Relaxed structures from a DFT study of these cases:
- MoO2Cl2 adsorbed on a full inhibitor layer of methanesulfonic acid (bound by MeSO3H + NH2* → CH3SO3* + NH3; 3.4 per nm²), less one molecule per cell, on amorphous Si3N4 with 4.3 NH2 and 4.3 NH per nm²
- the reaction N-H* + MoO2Cl2 → N-MoO2Cl* + HCl at a full inhibitor layer of methanesulfonic acid (bound by MeSO3H + NH2* → CH3SO3* + NH3; 3.4 per nm²), less one molecule per cell, on amorphous Si3N4 with 4.3 NH2 and 4.3 NH per nm²
- the reaction [CH3O3S]* + MoO2Cl2 → Cl* + [CH3O3S]MoO2Cl at a full inhibitor layer of methanesulfonic acid (bound by MeSO3H + NH2* → CH3SO3* + NH3; 3.4 per nm²), less one molecule per cell, on amorphous Si3N4 with 4.3 NH2 and 4.3 NH per nm²
- the reaction [CH3O3S]* + MoO2Cl2 → Cl* + [CH3O3S]MoO2Cl at a full inhibitor layer of methanesulfonic acid (bound by MeSO3H + NH2* → CH3SO3* + NH3; 3.4 per nm²) on amorphous Si3N4 with 4.3 NH2 and 4.3 NH per nm²
- the reaction N-H* + MoO2Cl2 → N-MoO2Cl* + HCl at a full inhibitor layer of methanesulfonic acid (bound by MeSO3H + NH2* → CH3SO3* + NH3; 3.4 per nm²) on amorphous Si3N4 with 4.3 NH2 and 4.3 NH per nm²
- MoO2Cl2 adsorbed on a full inhibitor layer of methanesulfonic acid (bound by MeSO3H + NH2* → CH3SO3* + NH3; 3.4 per nm²) on amorphous Si3N4 with 4.3 NH2 and 4.3 NH per nm²

They can include metastable forms and reference structures, such as a clean host or a free molecule. Learned potentials proposed many of the starting structures, and made any amorphous part.

A slab (C3Cl2H31MoN43O11S3Si31), relaxed in r2SCAN+rVV10 with the first 39 atoms held:
125
Lattice="10.7284 0 0 0.5929 10.8538 0 0 0 25" pbc="T T F"
H 2.188 4.547 6
H 5.754 2.33 6.18
H 10.494 4.261 6.169
H 3.997 7.335 6.398
H 6.981 8.052 6.418
H 3.483 2.948 6.589
H 6.258 10.457 6.727
H 5.228 4.859 6.786
Si 1.007 4.577 6.898
H 1.956 8.568 7.009
H 10.335 1.802 7.179
N 3.734 6.919 7.282
Si 5.192 1.868 7.478
N 3.711 2.662 7.536
N 8.811 6.255 7.483
H 2.967 10.382 7.474
N 5.474 0.144 7.553
H 8.732 0.884 7.606
H 11.187 8.916 7.608
N 0.959 6.191 7.706
Si 7.428 7.49 7.714
N 8.138 0.096 7.828
Si 4.791 5.75 7.882
Si 2.231 7.385 7.867
N 10.335 8.554 8.019
N 1.193 3.546 8.275
Si 10.277 6.88 8.401
N 3.258 10.443 8.433
Si 10.619 2.415 8.501
N 6.178 6.616 8.522
Si 6.697 0.455 8.707
N 6.376 2.136 8.839
Si 2.889 3.427 8.774
Si 9.291 9.658 8.783
Si 8.696 4.95 8.914
N 7.897 8.588 8.904
N 9.094 3.269 8.985
N 3.942 4.813 9.137
N 2.371 7.853 9.543
Si 2.269 0.8 9.613
N 0.549 1.145 9.558
Si 3.481 9.264 9.64
Si 7.493 3.032 9.845
N 9.801 5.953 9.792
N 7.272 4.743 9.889
N 3.087 2.27 10.001
N 4.978 8.642 10.027
Si 6.636 8.921 10.034
Si 6.417 6.199 10.21
N 7.105 10.532 10.341
N 9.65 10.533 10.302
Si 3.927 5.093 10.822
N 3.425 10.571 10.808
Si 10.533 0.266 10.888
Si 1.958 7.073 11.104
N 7.044 7.584 11.071
N 5.006 6.291 11.233
N 2.302 5.34 11.296
N 7.769 2.485 11.476
Si 10.028 5.758 11.464
Si 8.435 10.345 11.499
Si 3.664 2.453 11.625
N 4.655 3.801 11.639
Si 4.694 7.943 11.64
N 0.963 9.682 11.6
N 11.102 7.063 11.739
N 10.514 4.128 11.872
N 3.028 7.995 12.133
N 4.743 1.265 12.217
N 10.499 1.357 12.259
Si 9.428 2.756 12.319
Si 1.445 4.238 12.35
N 8.956 8.864 12.349
Si 4.375 10.703 12.265
Si 10.638 8.579 12.427
N 8.735 6.047 12.55
Si 7.928 7.518 12.491
Si 6.448 1.738 12.553
N 2.216 2.702 12.575
H 4.837 4.179 12.564
N 5.268 9.277 12.61
Si 2.129 9.349 12.841
N 7.438 0.401 12.881
Si 1.284 1.377 13.198
H 8.474 5.352 13.24
N 2.927 10.824 13.311
H 5.519 9.158 13.585
H 7.951 10.708 13.728
N 9.011 3.11 13.945
O 1.389 4.938 13.906
O 6.969 7.609 13.862
N 0.857 8.783 13.867
N 6.215 2.62 14.084
H 5.443 3.282 14.092
O 3.833 4.956 14.236
H 7.061 3.154 14.322
H 9.623 3.754 14.43
H 8.874 2.299 14.543
H 1.039 8.029 14.52
O 0.894 1.815 14.761
S 2.59 5.358 14.848
O 7.31 5.524 15.1
O 6.487 10.786 15.133
O 2.413 6.737 15.188
S 6.965 6.907 15.28
O 3.959 1.899 15.389
O 9.629 0.56 15.492
H 9.218 7.55 15.541
H 1.909 10.057 15.838
Mo 5.467 1.366 15.939
O 5.729 7.259 15.895
S 0.093 1.195 15.98
H 2.376 3.344 16.019
C 8.293 7.745 16.083
H 8.066 8.81 16.099
C 2.286 4.394 16.278
H 1.29 4.622 16.647
C 1.801 10.835 16.589
H 2.16 0.462 16.809
O 10.703 2.261 16.925
Cl 7.05 2.718 16.937
H 3.048 4.687 17
H 8.352 7.346 17.095
H 1.352 10.438 17.498
Cl 4.853 0.526 17.984

A slab (C3Cl2H31MoN43O11S3Si31), relaxed in r2SCAN+rVV10 with the first 39 atoms held:
125
Lattice="10.7284 0 0 0.5929 10.8538 0 0 0 25" pbc="T T F"
H 2.188 4.547 6
H 5.754 2.33 6.18
H 10.494 4.261 6.169
H 3.997 7.335 6.398
H 6.981 8.052 6.418
H 3.483 2.948 6.589
H 6.258 10.457 6.727
H 5.228 4.859 6.786
Si 1.007 4.577 6.898
H 1.956 8.568 7.009
H 10.335 1.802 7.179
N 3.734 6.919 7.282
Si 5.192 1.868 7.478
N 3.711 2.662 7.536
N 8.811 6.255 7.483
H 2.967 10.382 7.474
N 5.474 0.144 7.553
H 8.732 0.884 7.606
H 11.187 8.916 7.608
N 0.959 6.191 7.706
Si 7.428 7.49 7.714
N 8.138 0.096 7.828
Si 4.791 5.75 7.882
Si 2.231 7.385 7.867
N 10.335 8.554 8.019
N 1.193 3.546 8.275
Si 10.277 6.88 8.401
N 3.258 10.443 8.433
Si 10.619 2.415 8.501
N 6.178 6.616 8.522
Si 6.697 0.455 8.707
N 6.376 2.136 8.839
Si 2.889 3.427 8.774
Si 9.291 9.658 8.783
Si 8.696 4.95 8.914
N 7.897 8.588 8.904
N 9.094 3.269 8.985
N 3.942 4.813 9.137
N 2.371 7.853 9.543
N 0.55 1.144 9.549
Si 2.272 0.8 9.614
Si 3.482 9.265 9.641
Si 7.494 3.031 9.849
N 9.806 5.948 9.795
N 7.271 4.741 9.887
N 3.079 2.275 10.007
N 4.978 8.638 10.024
Si 6.635 8.917 10.033
Si 6.417 6.197 10.21
N 7.099 10.53 10.337
N 9.641 10.545 10.3
Si 3.928 5.094 10.824
N 3.44 10.576 10.806
Si 10.53 0.272 10.875
Si 1.959 7.076 11.102
N 7.048 7.579 11.067
N 5.006 6.293 11.231
N 2.307 5.344 11.309
N 7.775 2.486 11.486
Si 10.035 5.758 11.469
Si 8.425 10.35 11.492
Si 3.667 2.456 11.625
N 4.662 3.801 11.631
Si 4.688 7.943 11.635
N 0.964 9.685 11.57
N 11.104 7.068 11.741
N 10.529 4.14 11.912
N 3.023 8.007 12.122
N 4.751 1.272 12.211
N 10.506 1.363 12.246
Si 9.436 2.759 12.333
N 8.947 8.868 12.335
Si 4.391 10.704 12.269
Si 1.464 4.252 12.386
Si 10.63 8.593 12.402
N 8.727 6.043 12.538
Si 7.927 7.516 12.487
Si 6.45 1.746 12.562
N 2.227 2.705 12.6
H 4.867 4.172 12.555
N 5.276 9.268 12.606
Si 2.123 9.361 12.823
N 7.423 0.393 12.882
Si 1.288 1.366 13.187
H 8.529 5.382 13.281
N 2.934 10.823 13.296
H 5.477 9.145 13.592
H 7.92 10.682 13.714
N 0.823 8.843 13.849
O 6.989 7.609 13.88
N 9.026 3.09 13.965
O 1.459 4.945 13.953
N 6.214 2.632 14.094
H 5.339 3.148 14.167
O 3.91 5.013 14.169
H 6.975 3.291 14.295
H 9.67 3.698 14.454
H 0.995 8.108 14.523
H 8.859 2.282 14.558
O 0.734 1.633 14.745
S 2.699 5.504 14.777
O 5.241 0.2 14.946
O 2.536 6.919 14.922
O 7.475 5.558 15.136
S 6.992 6.901 15.294
H 9.155 7.782 15.624
O 7.724 0.952 15.808
H 2.349 9.991 15.822
O 5.708 7.138 15.866
Mo 6.07 1.25 15.994
O 2.869 1.662 15.959
S 1.459 1.44 16.138
C 8.205 7.855 16.152
H 7.861 8.886 16.204
H 2.758 3.748 16.331
C 2.486 4.796 16.36
H 0.711 10.401 16.437
C 1.777 10.601 16.515
H 1.454 4.935 16.675
Cl 5.567 3.336 16.882
H 3.171 5.349 17.002
O 0.733 2.254 17.061
H 8.286 7.433 17.153
H 2.131 10.466 17.537
Cl 5.628 0.224 17.993

A slab (C3Cl2H31MoN43O11S3Si31), relaxed in r2SCAN+rVV10 with the first 39 atoms held:
125
Lattice="10.7284 0 0 0.5929 10.8538 0 0 0 25" pbc="T T F"
H 2.188 4.547 6
H 5.754 2.33 6.18
H 10.494 4.261 6.169
H 3.997 7.335 6.398
H 6.981 8.052 6.418
H 3.483 2.948 6.589
H 6.258 10.457 6.727
H 5.228 4.859 6.786
Si 1.007 4.577 6.898
H 1.956 8.568 7.009
H 10.335 1.802 7.179
N 3.734 6.919 7.282
Si 5.192 1.868 7.478
N 3.711 2.662 7.536
N 8.811 6.255 7.483
H 2.967 10.382 7.474
N 5.474 0.144 7.553
H 8.732 0.884 7.606
H 11.187 8.916 7.608
N 0.959 6.191 7.706
Si 7.428 7.49 7.714
N 8.138 0.096 7.828
Si 4.791 5.75 7.882
Si 2.231 7.385 7.867
N 10.335 8.554 8.019
N 1.193 3.546 8.275
Si 10.277 6.88 8.401
N 3.258 10.443 8.433
Si 10.619 2.415 8.501
N 6.178 6.616 8.522
Si 6.697 0.455 8.707
N 6.376 2.136 8.839
Si 2.889 3.427 8.774
Si 9.291 9.658 8.783
Si 8.696 4.95 8.914
N 7.897 8.588 8.904
N 9.094 3.269 8.985
N 3.942 4.813 9.137
N 2.371 7.853 9.543
Si 2.275 0.802 9.613
N 0.554 1.148 9.556
Si 3.481 9.264 9.64
Si 7.492 3.032 9.843
N 9.801 5.956 9.789
N 7.275 4.744 9.896
N 3.092 2.272 10.002
N 4.98 8.643 10.028
Si 6.637 8.921 10.037
Si 6.414 6.199 10.212
N 7.108 10.533 10.34
N 9.653 10.545 10.293
Si 3.924 5.089 10.825
N 3.43 10.571 10.807
Si 10.538 0.266 10.881
Si 1.962 7.071 11.103
N 7.032 7.585 11.086
N 5 6.29 11.229
N 2.299 5.334 11.299
N 7.765 2.476 11.472
Si 10.031 5.758 11.458
Si 8.442 10.349 11.49
Si 3.663 2.454 11.629
N 4.655 3.803 11.648
Si 4.697 7.942 11.638
N 0.973 9.682 11.584
N 11.106 7.06 11.737
N 10.504 4.117 11.838
N 3.031 7.993 12.133
N 4.742 1.261 12.212
N 10.495 1.352 12.258
Si 9.425 2.751 12.305
Si 1.429 4.228 12.338
N 8.972 8.867 12.312
Si 4.375 10.699 12.265
Si 10.648 8.583 12.413
Si 6.446 1.721 12.543
Si 7.949 7.532 12.489
N 2.208 2.697 12.57
H 4.842 4.19 12.569
N 8.753 6.058 12.557
N 5.269 9.273 12.618
Si 2.132 9.35 12.835
N 7.434 0.387 12.879
H 8.363 5.304 13.111
Si 1.281 1.372 13.196
N 2.927 10.823 13.309
H 5.51 9.157 13.597
H 7.957 10.696 13.729
N 9.021 3.132 13.934
O 1.304 4.904 13.902
O 7.126 7.723 13.944
N 0.854 8.799 13.856
N 6.232 2.607 14.072
H 5.519 3.333 14.057
O 3.734 4.952 14.232
H 7.101 3.106 14.3
H 9.678 3.753 14.389
O 6.6 5.384 14.395
H 8.897 2.322 14.538
H 1.015 8.051 14.521
O 0.881 1.807 14.757
S 2.494 5.335 14.854
S 6.601 6.685 15.008
O 2.287 6.706 15.21
O 6.509 10.849 15.196
O 3.929 1.901 15.306
O 9.595 0.584 15.482
O 5.397 7.223 15.549
H 8.818 6.459 15.741
H 1.843 10.038 15.845
Mo 5.443 1.457 15.911
S 0.069 1.199 15.972
H 2.334 3.314 16.021
C 7.88 6.745 16.215
C 2.216 4.359 16.281
H 7.928 7.755 16.614
C 1.757 10.827 16.588
H 1.218 4.559 16.659
H 2.126 0.439 16.794
O 10.688 2.268 16.917
Cl 6.946 2.948 16.906
H 2.973 4.672 16.999
H 7.611 6.028 16.989
H 1.308 10.45 17.505
Cl 4.818 0.739 18.006

A slab (C3Cl2H31MoN43O11S3Si31), relaxed in r2SCAN+rVV10 with the first 39 atoms held:
125
Lattice="10.7284 0 0 0.5929 10.8538 0 0 0 25" pbc="T T F"
H 2.188 4.547 6
H 5.754 2.33 6.18
H 10.494 4.261 6.169
H 3.997 7.335 6.398
H 6.981 8.052 6.418
H 3.483 2.948 6.589
H 6.258 10.457 6.727
H 5.228 4.859 6.786
Si 1.007 4.577 6.898
H 1.956 8.568 7.009
H 10.335 1.802 7.179
N 3.734 6.919 7.282
Si 5.192 1.868 7.478
N 3.711 2.662 7.536
N 8.811 6.255 7.483
H 2.967 10.382 7.474
N 5.474 0.144 7.553
H 8.732 0.884 7.606
H 11.187 8.916 7.608
N 0.959 6.191 7.706
Si 7.428 7.49 7.714
N 8.138 0.096 7.828
Si 4.791 5.75 7.882
Si 2.231 7.385 7.867
N 10.335 8.554 8.019
N 1.193 3.546 8.275
Si 10.277 6.88 8.401
N 3.258 10.443 8.433
Si 10.619 2.415 8.501
N 6.178 6.616 8.522
Si 6.697 0.455 8.707
N 6.376 2.136 8.839
Si 2.889 3.427 8.774
Si 9.291 9.658 8.783
Si 8.696 4.95 8.914
N 7.897 8.588 8.904
N 9.094 3.269 8.985
N 3.942 4.813 9.137
N 2.371 7.853 9.543
Si 2.263 0.798 9.614
N 0.543 1.143 9.558
Si 3.48 9.263 9.639
Si 7.491 3.033 9.842
N 9.799 5.959 9.788
N 7.272 4.743 9.89
N 3.083 2.269 9.999
N 4.978 8.642 10.031
Si 6.636 8.919 10.033
Si 6.418 6.199 10.211
N 7.103 10.53 10.338
N 9.643 10.526 10.305
Si 3.935 5.09 10.83
N 3.416 10.566 10.807
Si 10.52 0.272 10.891
Si 1.963 7.076 11.104
N 7.05 7.582 11.072
N 5.01 6.293 11.237
N 2.312 5.346 11.298
N 7.762 2.485 11.475
Si 10.039 5.761 11.456
Si 8.426 10.325 11.5
Si 3.663 2.449 11.62
Si 4.689 7.945 11.64
N 0.96 9.695 11.609
N 4.648 3.801 11.665
N 11.107 7.068 11.733
N 10.531 4.124 11.821
N 3.026 8.001 12.134
N 4.745 1.253 12.183
N 10.477 1.373 12.256
Si 9.419 2.785 12.306
Si 1.445 4.238 12.332
Si 4.373 10.701 12.258
Si 10.644 8.58 12.431
N 8.962 8.851 12.35
Si 6.454 1.739 12.535
Si 7.945 7.501 12.484
N 2.214 2.703 12.573
H 4.782 4.134 12.62
N 8.749 6.035 12.551
N 5.263 9.272 12.618
Si 2.128 9.359 12.846
N 7.388 0.364 12.871
Si 1.268 1.386 13.183
H 8.5 5.27 13.18
N 2.924 10.839 13.312
H 5.48 9.159 13.603
H 8.023 10.733 13.755
N 9.014 3.326 13.875
O 1.337 4.942 13.887
O 7.016 7.624 13.89
N 0.859 8.79 13.871
N 6.224 2.603 14.044
H 6.257 3.624 14.104
O 3.759 4.868 14.324
H 9.789 3.707 14.404
H 8.438 2.765 14.484
H 1.037 8.044 14.533
O 0.85 1.837 14.736
O 6.796 5.366 14.817
S 2.514 5.344 14.866
O 5.471 0.084 15.225
O 2.391 6.743 15.158
S 6.752 6.759 15.164
O 9.542 0.55 15.324
Mo 5.618 1.722 15.641
H 9.047 6.766 15.643
O 5.571 7.294 15.766
S 10.664 1.239 15.89
H 1.806 10.133 15.93
H 2.087 3.397 16.1
O 4.117 2.31 16.157
C 8.159 7.133 16.158
C 2.077 4.459 16.313
H 8.205 8.211 16.306
C 1.033 0.087 16.637
H 1.091 4.792 16.627
O 10.434 2.339 16.779
H 1.956 0.601 16.896
H 4.068 7.814 16.962
H 2.829 4.708 17.061
H 8.026 6.613 17.105
Cl 7.129 2.043 17.288
H 1.127 10.562 17.527
Cl 3.456 8.212 18.027

A slab (C3ClH30MoN43O11S3Si31), relaxed in r2SCAN+rVV10 with the first 39 atoms held:
123
Lattice="10.7284 0 0 0.5929 10.8538 0 0 0 25" pbc="T T F"
H 2.188 4.547 6
H 5.754 2.33 6.18
H 10.494 4.261 6.169
H 3.997 7.335 6.398
H 6.981 8.052 6.418
H 3.483 2.948 6.589
H 6.258 10.457 6.727
H 5.228 4.859 6.786
Si 1.007 4.577 6.898
H 1.956 8.568 7.009
H 10.335 1.802 7.179
N 3.734 6.919 7.282
Si 5.192 1.868 7.478
N 3.711 2.662 7.536
N 8.811 6.255 7.483
H 2.967 10.382 7.474
N 5.474 0.144 7.553
H 8.732 0.884 7.606
H 11.187 8.916 7.608
N 0.959 6.191 7.706
Si 7.428 7.49 7.714
N 8.138 0.096 7.828
Si 4.791 5.75 7.882
Si 2.231 7.385 7.867
N 10.335 8.554 8.019
N 1.193 3.546 8.275
Si 10.277 6.88 8.401
N 3.258 10.443 8.433
Si 10.619 2.415 8.501
N 6.178 6.616 8.522
Si 6.697 0.455 8.707
N 6.376 2.136 8.839
Si 2.889 3.427 8.774
Si 9.291 9.658 8.783
Si 8.696 4.95 8.914
N 7.897 8.588 8.904
N 9.094 3.269 8.985
N 3.942 4.813 9.137
N 2.371 7.853 9.543
Si 2.264 0.798 9.614
N 0.543 1.143 9.557
Si 3.48 9.263 9.639
Si 7.493 3.033 9.841
N 9.8 5.957 9.788
N 7.272 4.743 9.89
N 3.081 2.27 10.002
N 4.977 8.642 10.031
Si 6.635 8.918 10.033
Si 6.418 6.199 10.21
N 7.102 10.529 10.338
N 9.642 10.526 10.306
Si 3.934 5.09 10.83
N 3.418 10.566 10.808
Si 10.521 0.271 10.888
Si 1.962 7.076 11.104
N 7.049 7.581 11.071
N 5.009 6.293 11.236
N 2.311 5.347 11.298
N 7.766 2.484 11.472
Si 10.038 5.761 11.455
Si 8.425 10.326 11.501
Si 3.664 2.45 11.624
Si 4.69 7.943 11.642
N 0.96 9.693 11.603
N 4.649 3.802 11.664
N 11.105 7.069 11.733
N 10.532 4.124 11.822
N 3.026 8.001 12.136
N 4.747 1.255 12.189
N 10.483 1.371 12.254
Si 9.424 2.784 12.305
Si 1.446 4.242 12.335
Si 4.376 10.701 12.259
Si 10.64 8.582 12.428
N 8.955 8.851 12.355
Si 6.458 1.745 12.534
N 8.75 6.035 12.549
Si 7.935 7.498 12.488
N 2.218 2.707 12.579
H 4.796 4.135 12.616
N 5.266 9.272 12.618
Si 2.128 9.36 12.842
N 7.395 0.371 12.872
Si 1.271 1.386 13.182
H 8.489 5.27 13.173
N 2.926 10.839 13.311
H 5.49 9.154 13.6
H 7.993 10.722 13.747
N 9.02 3.31 13.876
O 1.33 4.951 13.886
O 6.983 7.585 13.877
N 0.855 8.797 13.867
N 6.23 2.62 14.039
H 6.31 3.638 14.113
O 3.754 4.947 14.31
H 9.784 3.715 14.403
H 8.459 2.736 14.488
H 1.033 8.05 14.528
O 0.855 1.833 14.738
S 2.499 5.372 14.869
O 6.912 5.359 14.901
O 5.48 0.096 15.19
O 2.331 6.758 15.192
S 6.904 6.762 15.217
O 9.566 0.534 15.348
H 9.252 6.799 15.354
Mo 5.623 1.726 15.626
S 10.695 1.222 15.899
H 1.857 10.127 15.894
C 8.442 7.173 15.98
O 5.824 7.31 15.966
H 2.145 3.389 16.067
H 8.496 8.255 16.089
O 4.116 2.296 16.151
C 2.094 4.445 16.298
C 1.084 0.067 16.617
H 1.094 4.733 16.616
O 10.478 2.307 16.808
H 2.004 0.592 16.869
H 2.837 4.709 17.05
H 8.454 6.684 16.953
Cl 7.129 2.021 17.283
H 1.19 10.531 17.509

A slab (C3H31N43O9S3Si31), relaxed in r2SCAN+rVV10 with the first 39 atoms held:
120
Lattice="10.7284 0 0 0.5929 10.8538 0 0 0 25" pbc="T T F"
H 2.188 4.547 6
H 5.754 2.33 6.18
H 10.494 4.261 6.169
H 3.997 7.335 6.398
H 6.981 8.052 6.418
H 3.483 2.948 6.589
H 6.258 10.457 6.727
H 5.228 4.859 6.786
Si 1.007 4.577 6.898
H 1.956 8.568 7.009
H 10.335 1.802 7.179
N 3.734 6.919 7.282
Si 5.192 1.868 7.478
N 3.711 2.662 7.536
N 8.811 6.255 7.483
H 2.967 10.382 7.474
N 5.474 0.144 7.553
H 8.732 0.884 7.606
H 11.187 8.916 7.608
N 0.959 6.191 7.706
Si 7.428 7.49 7.714
N 8.138 0.096 7.828
Si 4.791 5.75 7.882
Si 2.231 7.385 7.867
N 10.335 8.554 8.019
N 1.193 3.546 8.275
Si 10.277 6.88 8.401
N 3.258 10.443 8.433
Si 10.619 2.415 8.501
N 6.178 6.616 8.522
Si 6.697 0.455 8.707
N 6.376 2.136 8.839
Si 2.889 3.427 8.774
Si 9.291 9.658 8.783
Si 8.696 4.95 8.914
N 7.897 8.588 8.904
N 9.094 3.269 8.985
N 3.942 4.813 9.137
N 2.371 7.853 9.543
Si 2.261 0.795 9.615
N 0.538 1.136 9.556
Si 3.486 9.261 9.638
Si 7.497 3.03 9.846
N 9.8 5.959 9.788
N 7.275 4.743 9.89
N 3.069 2.267 10.005
N 4.981 8.636 10.029
Si 6.638 8.921 10.037
Si 6.42 6.198 10.209
N 9.638 10.509 10.314
N 7.1 10.533 10.35
Si 3.935 5.089 10.827
N 3.425 10.565 10.811
Si 10.516 0.26 10.884
Si 1.967 7.068 11.099
N 7.048 7.584 11.08
N 5.015 6.286 11.233
N 2.308 5.338 11.289
N 7.795 2.481 11.466
Si 10.042 5.756 11.451
Si 8.418 10.324 11.521
Si 3.675 2.443 11.62
N 4.654 3.786 11.602
Si 4.699 7.933 11.64
N 0.964 9.69 11.614
N 11.113 7.06 11.733
N 10.536 4.119 11.816
N 3.032 7.992 12.13
N 4.745 1.261 12.242
N 10.484 1.362 12.251
Si 9.427 2.781 12.287
Si 1.45 4.23 12.323
Si 4.385 10.7 12.264
Si 10.652 8.57 12.43
N 8.972 8.848 12.368
H 5.022 4.056 12.509
N 8.755 6.032 12.547
Si 7.945 7.499 12.492
Si 6.462 1.778 12.572
N 2.225 2.699 12.593
N 5.261 9.265 12.618
Si 2.141 9.348 12.837
N 7.34 0.348 12.885
Si 1.27 1.368 13.172
H 8.501 5.283 13.19
N 2.93 10.827 13.316
H 5.56 9.134 13.576
H 7.691 0.092 13.797
N 6.226 2.814 13.892
N 9.038 3.278 13.879
O 1.335 4.914 13.891
O 6.999 7.574 13.883
N 0.883 8.761 13.872
O 3.746 5.363 14.129
H 6.814 3.59 14.154
H 5.349 2.808 14.387
H 9.786 3.737 14.381
H 8.559 2.646 14.507
H 1.062 7.999 14.518
O 0.849 1.772 14.747
S 2.505 5.36 14.851
O 7.176 5.522 15.213
H 9.513 6.999 15.151
O 9.485 0.571 15.314
S 7.165 6.952 15.326
H 2.829 3.146 15.542
O 2.064 6.558 15.505
H 8.844 8.577 15.692
C 8.782 7.494 15.79
H 1.662 10.006 15.836
S 10.65 1.186 15.882
C 2.548 4.069 16.044
O 6.187 7.594 16.143
H 1.568 3.966 16.507
C 1.533 10.789 16.582
O 10.483 2.258 16.817
H 3.3 4.365 16.773
H 8.927 7.189 16.825
H 1.89 0.374 16.88
H 0.995 10.409 17.45

A slab (C3Cl2H31MoN43O11S3Si31), relaxed in r2SCAN+rVV10 with the first 39 atoms held:
125
Lattice="10.7284 0 0 0.5929 10.8538 0 0 0 25" pbc="T T F"
H 2.188 4.547 6
H 5.754 2.33 6.18
H 10.494 4.261 6.169
H 3.997 7.335 6.398
H 6.981 8.052 6.418
H 3.483 2.948 6.589
H 6.258 10.457 6.727
H 5.228 4.859 6.786
Si 1.007 4.577 6.898
H 1.956 8.568 7.009
H 10.335 1.802 7.179
N 3.734 6.919 7.282
Si 5.192 1.868 7.478
N 3.711 2.662 7.536
N 8.811 6.255 7.483
H 2.967 10.382 7.474
N 5.474 0.144 7.553
H 8.732 0.884 7.606
H 11.187 8.916 7.608
N 0.959 6.191 7.706
Si 7.428 7.49 7.714
N 8.138 0.096 7.828
Si 4.791 5.75 7.882
Si 2.231 7.385 7.867
N 10.335 8.554 8.019
N 1.193 3.546 8.275
Si 10.277 6.88 8.401
N 3.258 10.443 8.433
Si 10.619 2.415 8.501
N 6.178 6.616 8.522
Si 6.697 0.455 8.707
N 6.376 2.136 8.839
Si 2.889 3.427 8.774
Si 9.291 9.658 8.783
Si 8.696 4.95 8.914
N 7.897 8.588 8.904
N 9.094 3.269 8.985
N 3.942 4.813 9.137
N 2.371 7.853 9.543
Si 2.262 0.796 9.616
N 0.54 1.139 9.558
Si 3.486 9.264 9.632
Si 7.499 3.024 9.847
N 9.801 5.956 9.791
N 7.275 4.739 9.898
N 3.072 2.266 10
N 4.982 8.629 10.006
Si 6.639 8.922 10.036
Si 6.42 6.195 10.21
N 7.101 10.532 10.342
N 9.643 10.528 10.315
Si 3.926 5.096 10.823
N 3.433 10.564 10.803
Si 10.524 0.275 10.898
Si 1.955 7.079 11.099
N 7.052 7.58 11.078
N 5.012 6.29 11.243
N 2.303 5.35 11.293
N 7.793 2.461 11.467
Si 10.038 5.757 11.459
Si 8.42 10.363 11.514
Si 3.661 2.441 11.624
N 4.62 3.797 11.61
Si 4.689 7.947 11.616
N 0.963 9.692 11.613
N 11.098 7.072 11.735
N 10.528 4.13 11.851
N 3.026 8.004 12.127
N 4.748 1.266 12.226
N 10.492 1.367 12.265
Si 9.427 2.766 12.302
Si 1.455 4.228 12.338
Si 4.391 10.704 12.259
Si 10.643 8.585 12.429
N 8.958 8.871 12.368
H 5.124 3.978 12.478
Si 7.948 7.515 12.486
Si 6.45 1.783 12.581
N 2.208 2.692 12.574
N 8.747 6.043 12.557
N 5.279 9.262 12.582
Si 2.138 9.372 12.844
N 7.396 0.4 12.908
Si 1.28 1.373 13.234
H 8.479 5.283 13.18
N 2.95 10.828 13.303
H 5.58 9.185 13.547
H 4.164 5.737 13.729
H 7.812 10.682 13.724
N 6.153 2.894 13.835
N 9 3.245 13.899
O 1.425 4.965 13.873
O 7.043 7.607 13.93
N 0.87 8.791 13.871
H 6.858 3.503 14.222
H 5.36 2.756 14.447
H 9.777 3.653 14.406
H 8.607 2.524 14.494
H 3.298 7.119 14.468
C 3.688 6.119 14.63
H 0.975 8.124 14.622
S 2.397 5.026 15.117
H 9.619 6.81 15.061
O 6.02 10.353 15.06
Cl 0.714 1.661 15.178
O 3 3.753 15.357
O 7.12 5.64 15.38
H 4.404 6.102 15.45
S 7.312 7.058 15.371
H 9.169 8.502 15.51
C 8.998 7.442 15.696
O 1.623 5.664 16.145
O 6.471 7.836 16.254
O 4.026 9.196 16.638
H 9.174 7.209 16.745
Mo 5.813 10.287 16.747
O 4.665 0.954 17.144
Cl 7.949 10.339 17.547
H 3.082 6.625 17.634
H 4.891 6.66 17.665
C 3.974 7 18.137
S 3.93 8.751 18.101
O 5.248 9.247 18.61
O 2.763 9.204 18.774
H 3.952 6.722 19.191
